Relaxed structures from a DFT study of these cases:
- atomic C on the Co/Si-terminated CoSi(100) surface; 1.3 C atoms/nm²
- subsurface interstitial C under the Co/Si-terminated CoSi(100) surface; 1.3 C atoms/nm²
- inward diffusion of C at the Co/Si-terminated CoSi(100) surface; 1.3 C atoms/nm²
- outward diffusion of C at the Co/Si-terminated CoSi(100) surface; 1.3 C atoms/nm²
- the transition state for diffusion of C into the Co/Si-terminated CoSi(100) surface; 1.3 C atoms/nm²

They can include metastable forms, forms that only their symmetry keeps from distorting, and reference structures, such as a clean host or a free molecule. Many lattices were held, and may come from another functional. Learned potentials proposed many of the starting structures, and made any amorphous part.

A slab (1 C, 40 Co and 40 Si atoms), relaxed in rev-vdW-DF2 with the first 24 atoms held:
81
Lattice="8.833 0 0 0 8.833 0 0 0 23.3" pbc="T T F"
Co 3.776 1.568 5.5
Co 8.193 1.568 5.5
Co 3.776 5.985 5.5
Co 8.193 5.985 5.5
Si 2.903 3.722 5.555
Si 7.319 3.722 5.555
Si 2.903 8.139 5.555
Si 7.319 8.139 5.555
Si 1.514 1.514 6.374
Si 5.93 1.514 6.374
Co 0.64 3.776 6.428
Co 5.056 3.776 6.428
Si 1.514 5.93 6.374
Si 5.93 5.93 6.374
Co 0.64 8.193 6.428
Co 5.056 8.193 6.428
Co 2.848 2.848 7.708
Co 7.265 2.848 7.708
Co 2.848 7.265 7.708
Co 7.265 7.265 7.708
Si 3.722 0.695 7.763
Si 8.139 0.695 7.763
Si 3.722 5.111 7.763
Si 8.139 5.111 7.763
Co 1.574 0.634 8.631
Co 5.992 0.632 8.635
Si 0.685 2.892 8.566
Si 5.106 2.89 8.567
Co 1.576 5.047 8.63
Co 5.994 5.045 8.634
Si 0.688 7.311 8.564
Si 5.106 7.31 8.565
Co 3.781 1.55 9.922
Co 8.187 1.555 9.928
Co 3.778 5.968 9.916
Co 8.192 5.977 9.917
Si 2.904 3.702 9.97
Si 7.318 3.705 9.979
Si 2.901 8.124 9.967
Si 7.319 8.133 9.975
Si 1.506 1.505 10.783
Si 5.934 1.499 10.806
Co 5.058 3.747 10.835
Co 0.643 3.757 10.833
Si 1.517 5.921 10.778
Si 5.929 5.918 10.781
Co 0.637 8.184 10.83
Co 5.057 8.172 10.833
Co 2.843 2.822 12.119
Co 7.275 2.851 12.142
Co 2.845 7.247 12.115
Co 7.254 7.266 12.119
Si 3.711 0.656 12.181
Si 8.127 0.68 12.233
Si 3.72 5.069 12.176
Si 8.153 5.123 12.163
Co 5.979 0.613 13.045
Co 1.546 0.664 13.01
Si 0.699 2.891 13.012
Si 5.122 2.85 13.016
Co 5.985 5.047 12.992
Co 1.582 5.061 12.999
Si 0.696 7.32 12.98
Si 5.106 7.28 12.988
Co 3.696 1.526 14.293
Co 3.733 5.931 14.302
Co 8.166 6.028 14.309
Co 8.083 1.665 14.418
Si 7.418 3.925 14.439
Si 2.939 3.711 14.516
Si 2.849 8.103 14.501
Si 7.255 8.14 14.61
Co 0.755 3.787 15.128
Co 5.012 8.034 15.15
Co 0.651 8.217 15.085
Si 1.491 1.571 15.18
Co 5.168 3.741 15.152
Si 1.488 6.02 15.158
Si 5.901 5.96 15.189
Si 5.615 1.268 15.393
C 6.749 2.639 15.553

A slab (1 C, 40 Co and 40 Si atoms), relaxed in rev-vdW-DF2 with the first 24 atoms held:
81
Lattice="8.833 0 0 0 8.833 0 0 0 23.3" pbc="T T F"
Co 3.776 1.568 5.5
Co 8.193 1.568 5.5
Co 3.776 5.985 5.5
Co 8.193 5.985 5.5
Si 2.903 3.722 5.555
Si 7.319 3.722 5.555
Si 2.903 8.139 5.555
Si 7.319 8.139 5.555
Si 1.514 1.514 6.374
Si 5.93 1.514 6.374
Co 0.64 3.776 6.428
Co 5.056 3.776 6.428
Si 1.514 5.93 6.374
Si 5.93 5.93 6.374
Co 0.64 8.193 6.428
Co 5.056 8.193 6.428
Co 2.848 2.848 7.708
Co 7.265 2.848 7.708
Co 2.848 7.265 7.708
Co 7.265 7.265 7.708
Si 3.722 0.695 7.763
Si 8.139 0.695 7.763
Si 3.722 5.111 7.763
Si 8.139 5.111 7.763
Co 1.574 0.632 8.63
Co 5.994 0.634 8.637
Si 0.686 2.891 8.565
Si 5.105 2.893 8.568
Co 1.575 5.047 8.63
Co 5.993 5.046 8.633
Si 0.687 7.308 8.564
Si 5.107 7.311 8.565
Co 3.778 1.555 9.919
Co 8.19 1.554 9.926
Co 3.783 5.972 9.917
Co 8.19 5.971 9.924
Si 2.905 3.708 9.971
Si 7.313 3.704 9.977
Si 2.907 8.127 9.968
Si 7.32 8.125 9.974
Si 1.514 1.5 10.783
Si 5.923 1.509 10.802
Co 0.639 3.756 10.826
Co 5.055 3.755 10.842
Si 1.515 5.919 10.777
Si 5.931 5.918 10.789
Co 0.643 8.171 10.826
Co 5.065 8.184 10.833
Co 2.831 2.841 12.118
Co 7.251 2.831 12.134
Co 2.852 7.254 12.107
Co 7.269 7.254 12.134
Si 3.728 0.684 12.191
Si 8.134 0.663 12.188
Si 3.723 5.081 12.192
Si 8.13 5.067 12.187
Co 1.579 0.638 13
Si 0.685 2.886 12.993
Co 1.561 5.064 13.001
Co 5.985 5.059 13.007
Si 0.722 7.299 12.989
Si 5.103 7.3 12.978
Co 5.958 0.655 13.056
Si 5.128 2.893 13.056
Co 8.173 1.514 14.317
Co 3.682 1.602 14.308
Co 8.172 5.929 14.308
Co 3.732 5.996 14.303
Si 2.85 3.768 14.515
Si 7.373 7.983 14.47
Si 2.906 8.158 14.532
Si 7.248 3.709 14.596
C 6.559 0.69 15.052
Co 0.652 3.769 15.095
Co 5.031 3.885 15.149
Co 0.721 8.171 15.103
Co 5.109 8.203 15.086
Si 1.479 1.579 15.167
Si 1.492 5.969 15.176
Si 5.893 5.995 15.191
Si 5.36 1.827 15.795

A slab (1 C, 40 Co and 40 Si atoms), relaxed in rev-vdW-DF2 with the first 24 atoms held:
81
Lattice="8.833 0 0 0 8.833 0 0 0 23.3" pbc="T T F"
Co 3.776 1.568 5.5
Co 8.193 1.568 5.5
Co 3.776 5.985 5.5
Co 8.193 5.985 5.5
Si 2.903 3.722 5.555
Si 7.319 3.722 5.555
Si 2.903 8.139 5.555
Si 7.319 8.139 5.555
Si 1.514 1.514 6.374
Si 5.93 1.514 6.374
Co 0.64 3.776 6.428
Co 5.056 3.776 6.428
Si 1.514 5.93 6.374
Si 5.93 5.93 6.374
Co 0.64 8.193 6.428
Co 5.056 8.193 6.428
Co 2.848 2.848 7.708
Co 7.265 2.848 7.708
Co 2.848 7.265 7.708
Co 7.265 7.265 7.708
Si 3.722 0.695 7.763
Si 8.139 0.695 7.763
Si 3.722 5.111 7.763
Si 8.139 5.111 7.763
Co 1.577 0.634 8.637
Co 5.99 0.632 8.63
Si 0.688 2.893 8.568
Si 5.103 2.891 8.565
Co 1.577 5.046 8.634
Co 5.992 5.047 8.63
Si 0.69 7.311 8.565
Si 5.104 7.308 8.564
Co 3.774 1.554 9.926
Co 8.194 1.555 9.919
Co 3.774 5.971 9.924
Co 8.199 5.972 9.917
Si 2.897 3.704 9.978
Si 7.322 3.708 9.971
Si 2.903 8.125 9.974
Si 7.323 8.127 9.968
Si 1.506 1.509 10.802
Si 5.93 1.5 10.784
Co 0.639 3.755 10.842
Co 5.056 3.756 10.826
Si 1.515 5.918 10.789
Si 5.931 5.918 10.777
Co 0.649 8.184 10.833
Co 5.059 8.171 10.826
Co 2.835 2.832 12.135
Co 7.247 2.841 12.119
Co 2.852 7.254 12.134
Co 7.268 7.253 12.107
Si 3.718 0.663 12.188
Si 8.144 0.684 12.191
Si 3.713 5.067 12.188
Si 8.139 5.081 12.193
Co 5.996 0.637 13
Si 5.101 2.886 12.994
Co 1.568 5.06 13.007
Co 5.977 5.064 13.002
Si 0.686 7.3 12.978
Si 5.138 7.298 12.989
Co 1.541 0.655 13.055
Si 0.712 2.893 13.057
Co 3.757 1.512 14.316
Co 8.097 1.602 14.308
Co 3.754 5.93 14.309
Co 8.148 5.996 14.304
Si 7.267 3.768 14.515
Si 2.956 7.985 14.471
Si 7.322 8.158 14.535
Si 2.831 3.706 14.596
C 2.139 0.695 15.049
Co 5.068 3.769 15.097
Co 0.614 3.885 15.148
Co 0.692 8.205 15.086
Co 5.137 8.17 15.103
Si 5.896 1.578 15.168
Si 1.476 5.996 15.191
Si 5.908 5.969 15.177
Si 0.939 1.826 15.8

A slab (1 C, 40 Co and 40 Si atoms), relaxed in rev-vdW-DF2 with the first 24 atoms held:
81
Lattice="8.833 0 0 0 8.833 0 0 0 23.3" pbc="T T F"
Co 3.776 1.568 5.5
Co 8.193 1.568 5.5
Co 3.776 5.985 5.5
Co 8.193 5.985 5.5
Si 2.903 3.722 5.555
Si 7.319 3.722 5.555
Si 2.903 8.139 5.555
Si 7.319 8.139 5.555
Si 1.514 1.514 6.374
Si 5.93 1.514 6.374
Co 0.64 3.776 6.428
Co 5.056 3.776 6.428
Si 1.514 5.93 6.374
Si 5.93 5.93 6.374
Co 0.64 8.193 6.428
Co 5.056 8.193 6.428
Co 2.848 2.848 7.708
Co 7.265 2.848 7.708
Co 2.848 7.265 7.708
Co 7.265 7.265 7.708
Si 3.722 0.695 7.763
Si 8.139 0.695 7.763
Si 3.722 5.111 7.763
Si 8.139 5.111 7.763
Co 1.572 0.635 8.631
Co 5.994 0.628 8.629
Si 0.684 2.896 8.566
Si 5.107 2.892 8.564
Co 5.993 5.046 8.636
Co 1.575 5.051 8.631
Si 0.685 7.307 8.564
Si 5.106 7.304 8.565
Co 3.777 1.551 9.913
Co 8.181 1.561 9.93
Co 3.787 5.967 9.926
Co 8.197 5.968 9.934
Si 2.907 3.714 9.964
Si 7.321 3.717 9.981
Si 2.903 8.12 9.963
Si 7.318 8.119 9.971
Si 1.505 1.513 10.775
Si 5.926 1.49 10.776
Co 0.636 3.771 10.832
Co 5.065 3.76 10.838
Si 1.52 5.922 10.788
Si 5.942 5.908 10.809
Co 0.648 8.179 10.818
Co 5.054 8.162 10.826
Co 2.833 2.843 12.096
Co 2.853 7.254 12.122
Co 7.262 7.262 12.123
Si 3.705 0.661 12.175
Si 8.139 0.662 12.181
Co 7.228 2.82 12.151
Si 3.747 5.091 12.204
Si 8.176 5.106 12.247
Si 5.038 2.842 12.942
Co 5.974 0.607 12.996
Co 1.557 0.689 13.007
Si 0.717 2.935 12.998
Co 1.6 5.082 13.03
Si 0.709 7.347 12.988
Si 5.119 7.289 12.998
Co 6.058 5.03 13.084
C 6.803 3.181 14.057
Co 3.715 1.563 14.29
Co 8.043 1.682 14.26
Co 3.743 5.976 14.328
Co 8.2 6.088 14.347
Si 2.886 8.168 14.5
Si 2.921 3.741 14.578
Si 7.292 8.203 14.581
Co 5.178 3.682 15.062
Co 0.71 3.86 15.094
Co 5.059 8.177 15.127
Co 0.675 8.296 15.092
Si 1.435 1.653 15.167
Si 1.522 6.085 15.169
Si 5.87 6.062 15.223
Si 5.815 1.478 15.254
Si 7.394 4.215 15.575

A slab (1 C, 40 Co and 40 Si atoms), relaxed in rev-vdW-DF2 with the first 24 atoms held:
81
Lattice="8.833 0 0 0 8.833 0 0 0 23.3" pbc="T T F"
Co 3.776 1.568 5.5
Co 8.193 1.568 5.5
Co 3.776 5.985 5.5
Co 8.193 5.985 5.5
Si 2.903 3.722 5.555
Si 7.319 3.722 5.555
Si 2.903 8.139 5.555
Si 7.319 8.139 5.555
Si 1.514 1.514 6.374
Si 5.93 1.514 6.374
Co 0.64 3.776 6.428
Co 5.056 3.776 6.428
Si 1.514 5.93 6.374
Si 5.93 5.93 6.374
Co 0.64 8.193 6.428
Co 5.056 8.193 6.428
Co 2.848 2.848 7.708
Co 7.265 2.848 7.708
Co 2.848 7.265 7.708
Co 7.265 7.265 7.708
Si 3.722 0.695 7.763
Si 8.139 0.695 7.763
Si 3.722 5.111 7.763
Si 8.139 5.111 7.763
Co 1.574 0.634 8.629
Co 5.993 0.627 8.636
Si 0.683 2.892 8.566
Si 5.107 2.891 8.558
Co 1.571 5.049 8.632
Co 5.993 5.052 8.635
Si 0.687 7.305 8.562
Si 5.105 7.311 8.565
Co 3.785 1.553 9.92
Co 8.185 1.556 9.93
Co 3.783 5.975 9.919
Co 8.189 5.968 9.929
Si 2.899 3.713 9.954
Si 7.317 3.712 9.983
Si 2.91 8.128 9.966
Si 7.318 8.121 9.975
Si 1.505 1.5 10.777
Si 5.94 1.505 10.787
Co 0.625 3.764 10.845
Co 5.065 3.762 10.809
Si 1.513 5.921 10.786
Si 5.934 5.934 10.793
Co 0.648 8.164 10.808
Co 5.067 8.2 10.86
Co 2.826 2.844 12.084
Co 2.853 7.266 12.119
Co 7.256 7.278 12.136
Si 8.163 0.644 12.175
Si 3.717 0.669 12.192
Co 7.22 2.816 12.181
Si 3.729 5.118 12.171
Si 8.133 5.088 12.225
Si 4.98 2.923 12.908
Co 1.563 0.648 12.999
Si 0.736 2.924 13.012
Co 1.597 5.072 13.01
Co 5.975 5.08 13.006
Si 0.695 7.318 12.982
Si 5.123 7.317 13.021
Co 6.037 0.732 13.16
C 6.472 2.336 14.205
Co 3.67 1.538 14.302
Co 8.204 1.616 14.253
Co 3.747 5.942 14.319
Co 8.18 6.024 14.333
Si 2.874 8.111 14.502
Si 2.922 3.726 14.567
Si 7.272 8.13 14.643
Si 7.403 3.963 14.856
Co 5.197 3.591 15.033
Co 0.738 3.811 15.136
Co 0.665 8.235 15.083
Si 1.505 1.593 15.187
Si 5.874 5.946 15.208
Si 1.515 6.032 15.167
Co 5.05 8.098 15.159
Si 5.416 1.376 15.757

A slab (1 C, 40 Co and 40 Si atoms), relaxed in rev-vdW-DF2 with the first 24 atoms held:
81
Lattice="8.833 0 0 0 8.833 0 0 0 23.3" pbc="T T F"
Co 3.776 1.568 5.5
Co 8.193 1.568 5.5
Co 3.776 5.985 5.5
Co 8.193 5.985 5.5
Si 2.903 3.722 5.555
Si 7.319 3.722 5.555
Si 2.903 8.139 5.555
Si 7.319 8.139 5.555
Si 1.514 1.514 6.374
Si 5.93 1.514 6.374
Co 0.64 3.776 6.428
Co 5.056 3.776 6.428
Si 1.514 5.93 6.374
Si 5.93 5.93 6.374
Co 0.64 8.193 6.428
Co 5.056 8.193 6.428
Co 2.848 2.848 7.708
Co 7.265 2.848 7.708
Co 2.848 7.265 7.708
Co 7.265 7.265 7.708
Si 3.722 0.695 7.763
Si 8.139 0.695 7.763
Si 3.722 5.111 7.763
Si 8.139 5.111 7.763
Si 0.68 2.883 8.536
Co 1.566 0.626 8.611
Si 5.108 2.902 8.56
Co 5.979 5.067 8.626
Si 0.68 7.293 8.562
Si 5.103 7.316 8.57
Co 6.009 0.636 8.664
Co 1.57 5.03 8.657
Co 3.81 1.557 9.912
Co 8.188 5.948 9.938
Co 3.773 5.959 9.935
Co 8.193 1.582 9.975
Si 2.922 3.718 9.984
Si 7.278 3.745 9.953
Si 2.908 8.087 9.957
Si 7.317 8.118 9.989
Si 1.697 1.426 10.688
Si 5.899 1.51 10.835
Co 5.075 3.765 10.848
Si 1.511 5.922 10.803
Si 5.914 5.928 10.796
Co 0.646 8.138 10.815
Co 5.039 8.186 10.849
Co 0.622 3.698 10.856
C 0.144 1.994 11.712
Co 7.284 2.852 12.15
Co 7.227 7.239 12.139
Co 2.828 7.286 12.148
Si 3.702 0.686 12.239
Co 2.883 2.892 12.154
Si 3.727 5.113 12.22
Si 8.143 5.127 12.226
Si 8.022 0.485 12.453
Co 1.447 0.795 12.932
Co 1.56 5.103 13.038
Co 5.994 5.079 13.045
Si 0.699 7.315 13.025
Si 5.088 7.33 13.04
Co 5.92 0.684 13.074
Si 5.094 2.926 13.051
Si 0.785 3.016 13.249
Co 3.671 1.61 14.347
Co 3.698 6.022 14.336
Co 8.116 6.03 14.355
Co 8.073 1.603 14.474
Si 2.836 8.206 14.538
Si 2.882 3.806 14.643
Si 7.296 3.792 14.625
Si 7.238 8.18 14.746
Co 0.639 8.256 15.092
Co 5.078 3.825 15.158
Si 5.849 6.035 15.214
Si 1.452 6.066 15.233
Co 5.03 8.23 15.153
Si 1.441 1.6 15.29
Si 5.81 1.611 15.257
Co 0.666 3.853 15.26

A slab (1 C, 40 Co and 40 Si atoms), relaxed in rev-vdW-DF2 with the first 24 atoms held:
81
Lattice="8.833 0 0 0 8.833 0 0 0 23.3" pbc="T T F"
Co 3.776 1.568 5.5
Co 8.193 1.568 5.5
Co 3.776 5.985 5.5
Co 8.193 5.985 5.5
Si 2.903 3.722 5.555
Si 7.319 3.722 5.555
Si 2.903 8.139 5.555
Si 7.319 8.139 5.555
Si 1.514 1.514 6.374
Si 5.93 1.514 6.374
Co 0.64 3.776 6.428
Co 5.056 3.776 6.428
Si 1.514 5.93 6.374
Si 5.93 5.93 6.374
Co 0.64 8.193 6.428
Co 5.056 8.193 6.428
Co 2.848 2.848 7.708
Co 7.265 2.848 7.708
Co 2.848 7.265 7.708
Co 7.265 7.265 7.708
Si 3.722 0.695 7.763
Si 8.139 0.695 7.763
Si 3.722 5.111 7.763
Si 8.139 5.111 7.763
Co 1.582 0.628 8.647
Co 5.994 0.633 8.631
Si 0.696 2.885 8.569
Si 5.106 2.909 8.552
Co 1.567 5.042 8.63
Co 5.995 5.054 8.621
Si 0.687 7.311 8.568
Si 5.095 7.314 8.571
Co 3.785 1.589 9.908
Co 8.219 1.553 9.922
Co 3.767 5.957 9.915
Co 8.191 5.967 9.92
Si 2.888 3.714 9.983
Si 7.348 3.731 9.969
Si 2.876 8.109 10.008
Si 7.308 8.119 9.978
Si 6.015 1.577 10.702
Si 1.508 1.462 10.849
Co 5.063 3.806 10.817
Si 1.486 5.894 10.785
Si 5.928 5.931 10.76
Co 5.012 8.186 10.839
Co 0.665 3.731 10.858
Co 0.632 8.159 10.852
C 4.417 1.245 11.715
Co 2.955 2.708 12.143
Co 7.277 2.858 12.118
Co 2.799 7.145 12.129
Co 7.256 7.236 12.112
Si 8.136 0.667 12.196
Si 3.7 5.031 12.242
Si 8.145 5.081 12.198
Co 5.999 0.707 12.944
Si 5.118 7.166 12.945
Si 3.591 0.231 12.974
Si 0.704 2.863 13.046
Si 5.118 2.878 13.046
Co 5.977 5.04 13.006
Co 1.439 0.646 13.138
Co 1.554 5.029 13.052
Si 0.682 7.291 13.07
Co 8.04 1.57 14.344
Co 8.061 5.98 14.326
Co 3.622 5.991 14.379
Si 7.266 3.745 14.534
Si 7.184 8.144 14.491
Si 2.821 3.799 14.641
Co 3.518 1.636 14.694
Co 4.906 8.265 14.912
Co 5.05 3.801 15.116
Si 5.807 1.596 15.182
Co 0.595 3.754 15.176
Si 1.358 5.962 15.236
Si 5.805 6.035 15.156
Co 0.508 8.141 15.217
Si 2.71 8.163 15.243
Si 1.27 1.531 15.328

A slab (1 C, 40 Co and 40 Si atoms), relaxed in rev-vdW-DF2 with the first 24 atoms held:
81
Lattice="8.833 0 0 0 8.833 0 0 0 23.3" pbc="T T F"
Co 3.776 1.568 5.5
Co 8.193 1.568 5.5
Co 3.776 5.985 5.5
Co 8.193 5.985 5.5
Si 2.903 3.722 5.555
Si 7.319 3.722 5.555
Si 2.903 8.139 5.555
Si 7.319 8.139 5.555
Si 1.514 1.514 6.374
Si 5.93 1.514 6.374
Co 0.64 3.776 6.428
Co 5.056 3.776 6.428
Si 1.514 5.93 6.374
Si 5.93 5.93 6.374
Co 0.64 8.193 6.428
Co 5.056 8.193 6.428
Co 2.848 2.848 7.708
Co 7.265 2.848 7.708
Co 2.848 7.265 7.708
Co 7.265 7.265 7.708
Si 3.722 0.695 7.763
Si 8.139 0.695 7.763
Si 3.722 5.111 7.763
Si 8.139 5.111 7.763
Co 1.574 0.624 8.64
Co 5.987 0.623 8.622
Si 0.697 2.901 8.57
Si 5.101 2.904 8.55
Co 1.579 5.042 8.644
Co 5.991 5.06 8.633
Si 0.689 7.307 8.568
Si 5.108 7.308 8.568
Co 3.738 1.565 9.912
Co 8.205 1.564 9.877
Co 3.796 5.958 9.932
Co 8.212 5.969 9.931
Si 2.899 3.714 9.993
Si 7.324 3.749 9.99
Si 2.914 8.12 9.977
Si 7.341 8.121 9.998
Si 5.839 1.562 10.7
Si 1.501 1.494 10.822
Co 5.092 3.758 10.836
Si 1.542 5.915 10.795
Si 5.943 5.933 10.805
Co 5.071 8.188 10.834
Co 0.632 3.758 10.874
Co 0.686 8.139 10.852
C 7.409 1.383 11.64
Co 2.847 2.854 12.149
Co 2.906 7.265 12.128
Si 3.775 0.706 12.2
Si 3.761 5.109 12.21
Co 7.292 7.205 12.171
Co 7.263 3.07 12.344
Si 8.195 5.138 12.263
Si 8.359 0.322 12.705
Co 6.051 0.732 12.991
Co 1.629 5.059 13.046
Si 0.843 7.206 13.042
Si 5.151 7.354 13.035
Co 1.674 0.684 13.068
Si 0.706 2.915 13.084
Si 5.077 2.976 13.059
Co 5.985 5.128 13.088
Co 3.764 1.608 14.342
Co 3.759 6.019 14.338
Co 8.168 6.03 14.4
Co 8.173 1.63 14.521
Si 2.926 3.774 14.586
Si 2.922 8.176 14.577
Si 7.343 3.821 14.677
Si 7.296 8.188 14.836
Co 0.702 8.241 15.077
Co 5.099 8.264 15.131
Si 5.904 1.623 15.232
Co 0.73 3.832 15.195
Co 5.118 3.832 15.188
Si 1.518 6.034 15.239
Si 5.89 6.056 15.24
Si 1.535 1.629 15.259

A slab (1 C, 40 Co and 40 Si atoms), relaxed in rev-vdW-DF2 with the first 24 atoms held:
81
Lattice="8.833 0 0 0 8.833 0 0 0 23.3" pbc="T T F"
Co 3.776 1.568 5.5
Co 8.193 1.568 5.5
Co 3.776 5.985 5.5
Co 8.193 5.985 5.5
Si 2.903 3.722 5.555
Si 7.319 3.722 5.555
Si 2.903 8.139 5.555
Si 7.319 8.139 5.555
Si 1.514 1.514 6.374
Si 5.93 1.514 6.374
Co 0.64 3.776 6.428
Co 5.056 3.776 6.428
Si 1.514 5.93 6.374
Si 5.93 5.93 6.374
Co 0.64 8.193 6.428
Co 5.056 8.193 6.428
Co 2.848 2.848 7.708
Co 7.265 2.848 7.708
Co 2.848 7.265 7.708
Co 7.265 7.265 7.708
Si 3.722 0.695 7.763
Si 8.139 0.695 7.763
Si 3.722 5.111 7.763
Si 8.139 5.111 7.763
Co 1.571 0.632 8.632
Co 5.993 0.635 8.634
Si 0.686 2.888 8.562
Si 5.105 2.893 8.565
Co 5.993 5.043 8.635
Co 1.574 5.051 8.629
Si 0.683 7.308 8.566
Si 5.107 7.307 8.558
Co 3.783 1.559 9.92
Co 8.189 1.55 9.931
Co 3.784 5.97 9.919
Co 8.183 5.972 9.931
Si 2.91 3.711 9.966
Si 7.318 3.704 9.975
Si 2.898 8.13 9.954
Si 7.317 8.128 9.984
Si 1.512 1.504 10.787
Si 5.935 1.518 10.793
Co 0.649 3.747 10.808
Si 1.505 5.917 10.776
Si 5.941 5.922 10.785
Co 0.623 8.181 10.846
Co 5.066 8.178 10.807
Co 5.067 3.783 10.859
Co 2.852 2.85 12.119
Co 7.259 2.861 12.137
Co 2.824 7.261 12.084
Si 3.731 0.703 12.172
Si 8.133 0.67 12.232
Si 3.718 5.086 12.19
Si 8.166 5.058 12.174
Co 7.219 7.229 12.189
Si 4.974 7.344 12.905
Co 1.598 0.658 13.012
Co 5.974 0.666 13.006
Si 0.694 2.9 12.984
Si 5.124 2.902 13.018
Co 1.564 5.064 12.999
Si 0.737 7.343 13.015
Co 6.04 5.15 13.156
C 6.485 6.779 14.16
Co 3.751 1.529 14.321
Co 8.179 1.603 14.34
Co 3.673 5.955 14.3
Co 8.206 6.036 14.251
Si 2.877 3.697 14.501
Si 7.277 3.717 14.639
Si 2.927 8.144 14.563
Si 7.406 8.379 14.913
Co 5.205 8.001 15.034
Co 0.668 3.82 15.085
Co 0.745 8.229 15.137
Si 5.878 1.535 15.204
Si 1.517 1.618 15.166
Co 5.055 3.692 15.154
Si 1.509 6.009 15.185
Si 5.418 5.804 15.755

A slab (1 C, 40 Co and 40 Si atoms), relaxed in rev-vdW-DF2 with the first 24 atoms held:
81
Lattice="8.833 0 0 0 8.833 0 0 0 23.3" pbc="T T F"
Co 3.776 1.568 5.5
Co 8.193 1.568 5.5
Co 3.776 5.985 5.5
Co 8.193 5.985 5.5
Si 2.903 3.722 5.555
Si 7.319 3.722 5.555
Si 2.903 8.139 5.555
Si 7.319 8.139 5.555
Si 1.514 1.514 6.374
Si 5.93 1.514 6.374
Co 0.64 3.776 6.428
Co 5.056 3.776 6.428
Si 1.514 5.93 6.374
Si 5.93 5.93 6.374
Co 0.64 8.193 6.428
Co 5.056 8.193 6.428
Co 2.848 2.848 7.708
Co 7.265 2.848 7.708
Co 2.848 7.265 7.708
Co 7.265 7.265 7.708
Si 3.722 0.695 7.763
Si 8.139 0.695 7.763
Si 3.722 5.111 7.763
Si 8.139 5.111 7.763
Co 1.576 0.63 8.63
Co 5.994 0.629 8.634
Si 0.688 2.895 8.564
Si 5.106 2.893 8.565
Co 5.992 5.048 8.636
Co 1.574 5.05 8.631
Si 0.685 7.308 8.566
Si 5.106 7.306 8.567
Co 3.779 1.551 9.916
Co 8.192 1.561 9.917
Co 3.781 5.966 9.922
Co 8.187 5.972 9.928
Si 2.901 3.707 9.967
Si 7.319 3.716 9.975
Si 2.904 8.119 9.971
Si 7.318 8.122 9.978
Si 1.517 1.505 10.777
Si 5.929 1.501 10.782
Co 0.637 3.768 10.828
Co 5.056 3.756 10.833
Si 1.506 5.921 10.784
Si 5.933 5.914 10.809
Co 0.643 8.174 10.833
Co 5.058 8.162 10.836
Co 2.845 2.83 12.114
Co 7.254 2.849 12.118
Co 2.842 7.237 12.119
Co 7.275 7.267 12.141
Si 3.72 0.652 12.176
Si 8.153 0.706 12.163
Si 3.712 5.072 12.182
Si 8.125 5.096 12.232
Co 1.582 0.643 12.998
Co 5.985 0.63 12.991
Si 0.696 2.903 12.978
Si 5.108 2.864 12.988
Co 1.547 5.079 13.011
Si 0.7 7.308 13.012
Si 5.124 7.265 13.017
Co 5.98 5.028 13.051
Co 3.735 1.513 14.301
Co 8.166 1.61 14.311
Co 3.696 5.942 14.292
Co 8.085 6.082 14.41
Si 7.415 8.342 14.439
Si 2.851 3.682 14.496
Si 2.938 8.127 14.522
Si 7.255 3.724 14.614
Co 0.654 3.798 15.085
Co 0.752 8.205 15.129
Si 5.903 1.539 15.189
Si 1.489 1.602 15.156
Co 5.014 3.609 15.153
Si 1.489 5.989 15.179
Co 5.169 8.154 15.151
Si 5.602 5.677 15.415
C 6.747 7.042 15.535

A slab (1 C, 40 Co and 40 Si atoms), relaxed in rev-vdW-DF2 with the first 24 atoms held:
81
Lattice="8.833 0 0 0 8.833 0 0 0 23.3" pbc="T T F"
Co 3.776 1.568 5.5
Co 8.193 1.568 5.5
Co 3.776 5.985 5.5
Co 8.193 5.985 5.5
Si 2.903 3.722 5.555
Si 7.319 3.722 5.555
Si 2.903 8.139 5.555
Si 7.319 8.139 5.555
Si 1.514 1.514 6.374
Si 5.93 1.514 6.374
Co 0.64 3.776 6.428
Co 5.056 3.776 6.428
Si 1.514 5.93 6.374
Si 5.93 5.93 6.374
Co 0.64 8.193 6.428
Co 5.056 8.193 6.428
Co 2.848 2.848 7.708
Co 7.265 2.848 7.708
Co 2.848 7.265 7.708
Co 7.265 7.265 7.708
Si 3.722 0.695 7.763
Si 8.139 0.695 7.763
Si 3.722 5.111 7.763
Si 8.139 5.111 7.763
Si 0.669 2.892 8.549
Co 1.563 0.624 8.606
Co 5.999 0.623 8.635
Si 5.11 2.896 8.562
Co 1.574 5.037 8.641
Co 5.992 5.043 8.645
Si 0.683 7.295 8.572
Si 5.127 7.283 8.563
Co 8.199 1.529 9.949
Co 3.819 1.589 9.899
Co 8.193 5.96 9.94
Si 3.013 8.122 9.88
Si 2.915 3.722 9.987
Si 7.313 3.695 9.99
Co 3.763 5.969 9.956
Si 7.296 8.103 9.984
Si 1.514 1.593 10.707
Si 5.95 1.498 10.792
Si 1.503 5.853 10.815
Si 5.923 5.898 10.816
Co 0.625 3.742 10.862
Co 5.064 3.75 10.859
Co 0.594 8.104 10.917
Co 5.095 8.154 10.858
C 2.243 8.808 11.501
Si 8.087 0.655 12.227
Si 3.827 0.787 12.24
Co 7.243 2.821 12.16
Co 2.825 2.865 12.169
Si 3.724 5.045 12.246
Si 8.121 5.062 12.242
Co 2.774 7.171 12.219
Co 7.239 7.224 12.167
Si 5.087 7.293 13.05
Co 1.502 0.598 13.097
Co 5.975 0.628 13.052
Si 0.673 2.875 13.059
Si 5.109 2.904 13.064
Co 1.549 5.036 13.077
Co 5.973 5.054 13.06
Si 0.603 7.225 13.13
Co 8.127 1.538 14.35
Co 3.697 1.54 14.36
Co 8.089 5.924 14.398
Co 3.698 5.965 14.362
Si 2.869 3.711 14.604
Si 7.288 3.693 14.59
Si 7.275 8.125 14.604
Si 2.849 8.131 14.708
Co 5.066 8.187 15.148
Si 5.858 1.564 15.233
Co 0.66 3.747 15.184
Co 5.074 3.771 15.164
Si 5.85 5.986 15.23
Co 0.634 8.173 15.199
Si 1.44 1.554 15.292
Si 1.436 5.961 15.268
